Relaxed crystal structures

Gd7Cu16AuO32 (P1), relaxed in r2SCAN+U:
{"group": "P1", "cell": {"a": 7.921, "b": 8.115, "c": 9.681, "alpha": 89.7, "beta": 89.7, "gamma": 89.51}, "sites": [["Gd", "1a", 0, 0, 0], ["Gd", "1a", 0, 0.4947, 0.5059], ["Gd", "1a", 0.2472, 0.7471, 0.2532], ["Gd", "1a", 0.4934, 0.9984, 0.5097], ["Gd", "1a", 0.5009, 0.4991, 0.0054], ["Gd", "1a", 0.7456, 0.7474, 0.7521], ["Gd", "1a", 0.7508, 0.2461, 0.2544], ["Cu", "1a", 0.1206, 0.1235, 0.3717], ["Cu", "1a", 0.1236, 0.3761, 0.1244], ["Cu", "1a", 0.1237, 0.882, 0.6252], ["Cu", "1a", 0.1263, 0.6167, 0.8749], ["Cu", "1a", 0.3726, 0.3704, 0.3773], ["Cu", "1a", 0.3729, 0.6185, 0.6224], ["Cu", "1a", 0.3766, 0.1177, 0.1381], ["Cu", "1a", 0.3776, 0.8801, 0.8779], ["Cu", "1a", 0.6113, 0.3727, 0.6312], ["Cu", "1a", 0.6221, 0.1196, 0.8858], ["Cu", "1a", 0.6233, 0.6216, 0.3787], ["Cu", "1a", 0.628, 0.8666, 0.1296], ["Cu", "1a", 0.8637, 0.3761, 0.8741], ["Cu", "1a", 0.8713, 0.8722, 0.3791], ["Cu", "1a", 0.8736, 0.1251, 0.6269], ["Cu", "1a", 0.8751, 0.6234, 0.1279], ["Au", "1a", 0.2506, 0.2486, 0.7856], ["O", "1a", 0.0358, 0.1751, 0.1962], ["O", "1a", 0.0441, 0.6785, 0.7043], ["O", "1a", 0.0626, 0.2858, 0.9389], ["O", "1a", 0.0641, 0.7761, 0.4498], ["O", "1a", 0.1811, 0.4663, 0.3039], ["O", "1a", 0.1865, 0.0029, 0.7988], ["O", "1a", 0.2061, 0.0734, 0.5407], ["O", "1a", 0.2154, 0.5739, 0.049], ["O", "1a", 0.2846, 0.9304, 0.06], ["O", "1a", 0.286, 0.4249, 0.5446], ["O", "1a", 0.3107, 0.498, 0.8006], ["O", "1a", 0.3167, 0.0286, 0.3072], ["O", "1a", 0.43, 0.7206, 0.4459], ["O", "1a", 0.4363, 0.2053, 0.9712], ["O", "1a", 0.4606, 0.8157, 0.7006], ["O", "1a", 0.4618, 0.3143, 0.2051], ["O", "1a", 0.506, 0.1794, 0.7186], ["O", "1a", 0.5356, 0.6664, 0.2051], ["O", "1a", 0.5648, 0.2751, 0.4527], ["O", "1a", 0.574, 0.7709, 0.9523], ["O", "1a", 0.6692, 0.4686, 0.8086], ["O", "1a", 0.6776, 0.9666, 0.3089], ["O", "1a", 0.7085, 0.5724, 0.553], ["O", "1a", 0.7185, 0.0686, 0.0546], ["O", "1a", 0.7861, 0.9239, 0.5532], ["O", "1a", 0.7881, 0.4222, 0.0526], ["O", "1a", 0.8102, 0.0291, 0.8034], ["O", "1a", 0.8167, 0.526, 0.3074], ["O", "1a", 0.9301, 0.2175, 0.4463], ["O", "1a", 0.9383, 0.3311, 0.7001], ["O", "1a", 0.9391, 0.7206, 0.9478], ["O", "1a", 0.9592, 0.8246, 0.2039]]}

Gd7Cu16MnO32 (P2), relaxed in r2SCAN+U:
{"group": "P2", "cell": {"a": 7.834, "b": 9.65, "c": 8.125, "beta": 88.95}, "sites": [["Mn", "1a", 0, -0.0289, 0], ["Gd", "1d", 0.5, 0.0019, 0.5], ["Gd", "1c", 0.5, 0.4993, 0], ["Gd", "1b", 0, 0.5, 0.5], ["Gd", "2e", 0.756, 0.2461, 0.2458], ["Gd", "2e", 0.2521, 0.7509, 0.2459], ["Cu", "2e", 0.1219, 0.6233, 0.8745], ["Cu", "2e", 0.627, 0.6251, 0.3758], ["Cu", "2e", 0.6334, 0.1232, 0.8773], ["Cu", "2e", 0.1223, 0.1257, 0.3662], ["Cu", "2e", 0.3666, 0.8751, 0.8775], ["Cu", "2e", 0.8765, 0.8767, 0.3664], ["Cu", "2e", 0.8728, 0.3765, 0.8748], ["Cu", "2e", 0.377, 0.3737, 0.3747], ["O", "2e", 0.1723, 0.8022, 0.9694], ["O", "2e", 0.6874, 0.8054, 0.4741], ["O", "2e", 0.6801, 0.3033, 0.973], ["O", "2e", 0.1823, 0.3017, 0.4712], ["O", "2e", 0.2603, 0.042, 0.9321], ["O", "2e", 0.7962, 0.0486, 0.4304], ["O", "2e", 0.787, 0.5514, 0.9243], ["O", "2e", 0.2901, 0.5492, 0.4224], ["O", "2e", 0.0575, 0.9521, 0.2419], ["O", "2e", 0.5624, 0.9483, 0.7829], ["O", "2e", 0.5715, 0.4455, 0.2792], ["O", "2e", 0.0677, 0.4455, 0.7772], ["O", "2e", 0.0428, 0.2047, 0.1707], ["O", "2e", 0.5374, 0.199, 0.6774], ["O", "2e", 0.5423, 0.7015, 0.1741], ["O", "2e", 0.0346, 0.7022, 0.6755]]}

Gd7Cu16ZnO32 (P1), relaxed in r2SCAN+U:
{"group": "P1", "cell": {"a": 7.859, "b": 8.152, "c": 9.6, "alpha": 89.94, "beta": 89.61, "gamma": 89.1}, "sites": [["Gd", "1a", 0, 0, 0], ["Gd", "1a", 0.0047, 0.4911, 0.5089], ["Gd", "1a", 0.2508, 0.7438, 0.2556], ["Gd", "1a", 0.4983, 0.0004, 0.5112], ["Gd", "1a", 0.5006, 0.4929, 0.9997], ["Gd", "1a", 0.7521, 0.7447, 0.7533], ["Gd", "1a", 0.7531, 0.2448, 0.2542], ["Cu", "1a", 0.1248, 0.1216, 0.3756], ["Cu", "1a", 0.1265, 0.3736, 0.1275], ["Cu", "1a", 0.1279, 0.8745, 0.6288], ["Cu", "1a", 0.1283, 0.6165, 0.8772], ["Cu", "1a", 0.3749, 0.3667, 0.3787], ["Cu", "1a", 0.3747, 0.6156, 0.6296], ["Cu", "1a", 0.3747, 0.1195, 0.1298], ["Cu", "1a", 0.3762, 0.8775, 0.8779], ["Cu", "1a", 0.6167, 0.3684, 0.6322], ["Cu", "1a", 0.6177, 0.1204, 0.8821], ["Cu", "1a", 0.6265, 0.6196, 0.3807], ["Cu", "1a", 0.627, 0.8665, 0.1303], ["Cu", "1a", 0.883, 0.3685, 0.8783], ["Cu", "1a", 0.8751, 0.8702, 0.3802], ["Cu", "1a", 0.8832, 0.1216, 0.6309], ["Cu", "1a", 0.8767, 0.6207, 0.1287], ["Zn", "1a", 0.2455, 0.2465, 0.7646], ["O", "1a", 0.0397, 0.1719, 0.2008], ["O", "1a", 0.0439, 0.6708, 0.704], ["O", "1a", 0.0761, 0.2768, 0.9494], ["O", "1a", 0.0687, 0.7735, 0.4509], ["O", "1a", 0.1834, 0.4662, 0.3083], ["O", "1a", 0.1868, 0.9793, 0.8042], ["O", "1a", 0.2095, 0.0715, 0.5483], ["O", "1a", 0.2158, 0.5746, 0.0528], ["O", "1a", 0.2907, 0.9277, 0.0557], ["O", "1a", 0.2935, 0.4176, 0.5519], ["O", "1a", 0.3162, 0.5084, 0.8046], ["O", "1a", 0.3224, 0.0288, 0.3036], ["O", "1a", 0.4329, 0.7193, 0.4519], ["O", "1a", 0.4219, 0.2084, 0.9573], ["O", "1a", 0.4592, 0.8177, 0.7059], ["O", "1a", 0.4596, 0.3118, 0.2007], ["O", "1a", 0.5162, 0.1762, 0.714], ["O", "1a", 0.5398, 0.6642, 0.2047], ["O", "1a", 0.5692, 0.2727, 0.4509], ["O", "1a", 0.5662, 0.7728, 0.9502], ["O", "1a", 0.6873, 0.4632, 0.8069], ["O", "1a", 0.6809, 0.9652, 0.3094], ["O", "1a", 0.7113, 0.5685, 0.5554], ["O", "1a", 0.7096, 0.0696, 0.0545], ["O", "1a", 0.7894, 0.9217, 0.5559], ["O", "1a", 0.7914, 0.4186, 0.0531], ["O", "1a", 0.812, 0.0283, 0.8068], ["O", "1a", 0.8205, 0.523, 0.309], ["O", "1a", 0.9322, 0.2159, 0.4497], ["O", "1a", 0.9808, 0.3155, 0.7081], ["O", "1a", 0.936, 0.7192, 0.9492], ["O", "1a", 0.9624, 0.8225, 0.2042]]}

Gd7Cu16MgO32 (P1), relaxed in r2SCAN+U:
{"group": "P1", "cell": {"a": 7.872, "b": 8.152, "c": 9.586, "alpha": 89.94, "beta": 89.63, "gamma": 89.14}, "sites": [["Gd", "1a", 0, 0, 0], ["Gd", "1a", 0.0038, 0.4918, 0.5085], ["Gd", "1a", 0.2506, 0.7439, 0.2553], ["Gd", "1a", 0.4987, -0.0001, 0.5108], ["Gd", "1a", 0.5001, 0.4929, -0.0007], ["Gd", "1a", 0.7519, 0.7447, 0.7533], ["Gd", "1a", 0.7527, 0.2449, 0.2538], ["Cu", "1a", 0.1253, 0.1223, 0.3762], ["Cu", "1a", 0.126, 0.3732, 0.1267], ["Cu", "1a", 0.1278, 0.8754, 0.629], ["Cu", "1a", 0.1281, 0.6167, 0.8769], ["Cu", "1a", 0.3743, 0.3667, 0.379], ["Cu", "1a", 0.3743, 0.6154, 0.6297], ["Cu", "1a", 0.3744, 0.1202, 0.1291], ["Cu", "1a", 0.3758, 0.8774, 0.8778], ["Cu", "1a", 0.618, 0.3683, 0.6318], ["Cu", "1a", 0.618, 0.1202, 0.8815], ["Cu", "1a", 0.626, 0.6197, 0.3804], ["Cu", "1a", 0.6266, 0.8667, 0.1302], ["Cu", "1a", 0.8826, 0.3686, 0.8779], ["Cu", "1a", 0.8752, 0.8704, 0.3799], ["Cu", "1a", 0.8814, 0.1219, 0.6306], ["Cu", "1a", 0.8765, 0.6208, 0.1285], ["Mg", "1a", 0.2445, 0.2455, 0.7605], ["O", "1a", 0.0395, 0.172, 0.2012], ["O", "1a", 0.0436, 0.6714, 0.7037], ["O", "1a", 0.0759, 0.2763, 0.9484], ["O", "1a", 0.0691, 0.7748, 0.4508], ["O", "1a", 0.1829, 0.4657, 0.3079], ["O", "1a", 0.1864, 0.9795, 0.8045], ["O", "1a", 0.2109, 0.0734, 0.5499], ["O", "1a", 0.2152, 0.5744, 0.0528], ["O", "1a", 0.2907, 0.928, 0.0557], ["O", "1a", 0.292, 0.4171, 0.5528], ["O", "1a", 0.3158, 0.5087, 0.8045], ["O", "1a", 0.3224, 0.0296, 0.3034], ["O", "1a", 0.4323, 0.7187, 0.4518], ["O", "1a", 0.4221, 0.2092, 0.9558], ["O", "1a", 0.4589, 0.8175, 0.7055], ["O", "1a", 0.4593, 0.3124, 0.2006], ["O", "1a", 0.5191, 0.1753, 0.7124], ["O", "1a", 0.5393, 0.6645, 0.2043], ["O", "1a", 0.569, 0.2732, 0.4505], ["O", "1a", 0.5661, 0.7735, 0.95], ["O", "1a", 0.6869, 0.4635, 0.8069], ["O", "1a", 0.681, 0.965, 0.3091], ["O", "1a", 0.711, 0.569, 0.5553], ["O", "1a", 0.7093, 0.0695, 0.0544], ["O", "1a", 0.7893, 0.9216, 0.5557], ["O", "1a", 0.7912, 0.4188, 0.053], ["O", "1a", 0.8125, 0.0283, 0.8069], ["O", "1a", 0.8201, 0.5237, 0.3087], ["O", "1a", 0.932, 0.2158, 0.4496], ["O", "1a", 0.9782, 0.3161, 0.7068], ["O", "1a", 0.9359, 0.7188, 0.949], ["O", "1a", 0.9624, 0.8225, 0.2038]]}

Gd7Cu16UO32 (P2), relaxed in r2SCAN+U:
{"group": "P2", "cell": {"a": 7.961, "b": 9.7, "c": 8.093, "beta": 90.21}, "sites": [["Gd", "1a", 0, 0, 0], ["Gd", "1b", 0, 0.4997, 0.5], ["Gd", "1c", 0.5, 0.4958, 0], ["Gd", "2e", 0.2449, 0.2519, 0.751], ["Gd", "2e", 0.2536, 0.7489, 0.2452], ["Cu", "2e", 0.1227, 0.624, 0.8751], ["Cu", "2e", 0.1245, 0.3752, 0.1253], ["Cu", "2e", 0.129, 0.1248, 0.3759], ["Cu", "2e", 0.1295, 0.8727, 0.6258], ["Cu", "2e", 0.3727, 0.6245, 0.6217], ["Cu", "2e", 0.3736, 0.8715, 0.8711], ["Cu", "2e", 0.3749, 0.1264, 0.1264], ["Cu", "2e", 0.3817, 0.3767, 0.3742], ["U", "1d", 0.5, 0.0083, 0.5], ["O", "2e", 0.0322, 0.7975, 0.8219], ["O", "2e", 0.0388, 0.3048, 0.3246], ["O", "2e", 0.0708, 0.0496, 0.7171], ["O", "2e", 0.0726, 0.552, 0.2157], ["O", "2e", 0.1772, 0.2009, 0.0295], ["O", "2e", 0.1799, 0.6953, 0.5279], ["O", "2e", 0.2096, 0.4492, 0.928], ["O", "2e", 0.2472, 0.948, 0.4316], ["O", "2e", 0.2862, 0.4502, 0.5751], ["O", "2e", 0.2864, 0.948, 0.0697], ["O", "2e", 0.3199, 0.6935, 0.9656], ["O", "2e", 0.3346, 0.195, 0.4734], ["O", "2e", 0.4341, 0.5565, 0.282], ["O", "2e", 0.4345, 0.0466, 0.7507], ["O", "2e", 0.4606, 0.7993, 0.6666], ["O", "2e", 0.4741, 0.3021, 0.1759]]}

Gd7Cu16FeO32 (P2), relaxed in r2SCAN+U:
{"group": "P2", "cell": {"a": 7.812, "b": 9.61, "c": 8.17, "beta": 88.99}, "sites": [["Fe", "1a", 0, -0.0213, 0], ["Gd", "1d", 0.5, 0.0014, 0.5], ["Gd", "1c", 0.5, 0.5001, 0], ["Gd", "1b", 0, 0.4996, 0.5], ["Gd", "2e", 0.756, 0.2459, 0.2464], ["Gd", "2e", 0.2522, 0.7516, 0.2466], ["Cu", "2e", 0.1208, 0.624, 0.8745], ["Cu", "2e", 0.6269, 0.6254, 0.3755], ["Cu", "2e", 0.6336, 0.1235, 0.8769], ["Cu", "2e", 0.1235, 0.1243, 0.3688], ["Cu", "2e", 0.3622, 0.8761, 0.8787], ["Cu", "2e", 0.8773, 0.8759, 0.3701], ["Cu", "2e", 0.8733, 0.375, 0.876], ["Cu", "2e", 0.377, 0.3739, 0.3742], ["O", "2e", 0.1654, 0.8055, 0.9708], ["O", "2e", 0.6858, 0.8048, 0.4749], ["O", "2e", 0.6798, 0.3031, 0.9739], ["O", "2e", 0.1823, 0.3018, 0.471], ["O", "2e", 0.2552, 0.0433, 0.9345], ["O", "2e", 0.7943, 0.0489, 0.428], ["O", "2e", 0.7887, 0.5519, 0.9249], ["O", "2e", 0.2911, 0.5496, 0.4225], ["O", "2e", 0.0622, 0.9502, 0.255], ["O", "2e", 0.5595, 0.9485, 0.7848], ["O", "2e", 0.5713, 0.446, 0.2782], ["O", "2e", 0.0677, 0.4446, 0.7777], ["O", "2e", 0.0441, 0.2004, 0.17], ["O", "2e", 0.5374, 0.1987, 0.6778], ["O", "2e", 0.5463, 0.7021, 0.1726], ["O", "2e", 0.0352, 0.7009, 0.6746]]}

Gd7Cu16ZnO32 (P1), relaxed in HSE06:
{"group": "P1", "cell": {"a": 7.859, "b": 8.231, "c": 9.549, "alpha": 90.07, "beta": 89.7, "gamma": 88.83}, "sites": [["Gd", "1a", 0, 0, 0], ["Gd", "1a", 0.0062, 0.492, 0.5068], ["Gd", "1a", 0.2488, 0.7465, 0.2494], ["Gd", "1a", 0.498, 0.006, 0.5044], ["Gd", "1a", 0.5056, 0.4946, 0.999], ["Gd", "1a", 0.7553, 0.747, 0.751], ["Gd", "1a", 0.7537, 0.2472, 0.251], ["Cu", "1a", 0.1274, 0.1221, 0.3754], ["Cu", "1a", 0.1311, 0.3721, 0.124], ["Cu", "1a", 0.126, 0.8779, 0.624], ["Cu", "1a", 0.1304, 0.6239, 0.8718], ["Cu", "1a", 0.3813, 0.3793, 0.3757], ["Cu", "1a", 0.3793, 0.626, 0.6252], ["Cu", "1a", 0.3755, 0.1218, 0.1263], ["Cu", "1a", 0.375, 0.8705, 0.8756], ["Cu", "1a", 0.6209, 0.3688, 0.6306], ["Cu", "1a", 0.6204, 0.1235, 0.8765], ["Cu", "1a", 0.6294, 0.6206, 0.38], ["Cu", "1a", 0.6258, 0.8722, 0.1276], ["Cu", "1a", 0.8854, 0.3698, 0.8755], ["Cu", "1a", 0.8754, 0.8726, 0.3769], ["Cu", "1a", 0.883, 0.1238, 0.6282], ["Cu", "1a", 0.8781, 0.6215, 0.1264], ["Zn", "1a", 0.2499, 0.2215, 0.7775], ["O", "1a", 0.044, 0.1718, 0.2003], ["O", "1a", 0.0445, 0.6758, 0.7008], ["O", "1a", 0.0768, 0.275, 0.9447], ["O", "1a", 0.0671, 0.7759, 0.4467], ["O", "1a", 0.187, 0.4697, 0.3053], ["O", "1a", 0.1879, 0.9728, 0.8035], ["O", "1a", 0.2095, 0.0765, 0.5489], ["O", "1a", 0.2165, 0.5723, 0.0454], ["O", "1a", 0.291, 0.9213, 0.0485], ["O", "1a", 0.3034, 0.4385, 0.5507], ["O", "1a", 0.327, 0.5397, 0.7965], ["O", "1a", 0.3189, 0.0225, 0.3055], ["O", "1a", 0.4343, 0.7144, 0.4537], ["O", "1a", 0.4292, 0.2199, 0.947], ["O", "1a", 0.4583, 0.8158, 0.6996], ["O", "1a", 0.4618, 0.3219, 0.2024], ["O", "1a", 0.5271, 0.1715, 0.7065], ["O", "1a", 0.5428, 0.671, 0.206], ["O", "1a", 0.5687, 0.2782, 0.4478], ["O", "1a", 0.5674, 0.7752, 0.9471], ["O", "1a", 0.6919, 0.4654, 0.8054], ["O", "1a", 0.6837, 0.9691, 0.3072], ["O", "1a", 0.7126, 0.5695, 0.553], ["O", "1a", 0.7073, 0.0743, 0.0507], ["O", "1a", 0.7916, 0.9234, 0.5514], ["O", "1a", 0.7973, 0.4198, 0.0508], ["O", "1a", 0.8138, 0.0271, 0.8051], ["O", "1a", 0.8202, 0.527, 0.3076], ["O", "1a", 0.9362, 0.2197, 0.4469], ["O", "1a", 0.9758, 0.3188, 0.7051], ["O", "1a", 0.9383, 0.7171, 0.9461], ["O", "1a", 0.9597, 0.8237, 0.2013]]}

Gd7Cu16ZnO32 (P2), relaxed in r2SCAN:
{"group": "P2", "cell": {"a": 7.908, "b": 9.583, "c": 8.09, "beta": 90.67}, "sites": [["Gd", "1a", 0, 0, 0], ["Gd", "1b", 0, 0.5001, 0.5], ["Gd", "1c", 0.5, 0.4997, 0], ["Gd", "2e", 0.2498, 0.2471, 0.7464], ["Gd", "2e", 0.2547, 0.7552, 0.2542], ["Cu", "2e", 0.1233, 0.6267, 0.8741], ["Cu", "2e", 0.1259, 0.3752, 0.1238], ["Cu", "2e", 0.1304, 0.8778, 0.6225], ["Cu", "2e", 0.1328, 0.1254, 0.3765], ["Cu", "2e", 0.3735, 0.6246, 0.625], ["Cu", "2e", 0.3754, 0.8747, 0.8693], ["Cu", "2e", 0.3772, 0.3751, 0.374], ["Cu", "2e", 0.3775, 0.1232, 0.1278], ["Zn", "1d", 0.5, 0.0156, 0.5], ["O", "2e", 0.0365, 0.8017, 0.8206], ["O", "2e", 0.0407, 0.2994, 0.3244], ["O", "2e", 0.0629, 0.0521, 0.7151], ["O", "2e", 0.0712, 0.554, 0.2182], ["O", "2e", 0.1809, 0.6982, 0.5305], ["O", "2e", 0.1841, 0.1967, 0.0298], ["O", "2e", 0.2118, 0.451, 0.9239], ["O", "2e", 0.2304, 0.9556, 0.4308], ["O", "2e", 0.2877, 0.4491, 0.5717], ["O", "2e", 0.2915, 0.9501, 0.0683], ["O", "2e", 0.3185, 0.6997, 0.9671], ["O", "2e", 0.3261, 0.1982, 0.4663], ["O", "2e", 0.432, 0.5532, 0.2811], ["O", "2e", 0.4336, 0.0478, 0.7696], ["O", "2e", 0.4579, 0.7984, 0.6748], ["O", "2e", 0.4652, 0.299, 0.1769]]}
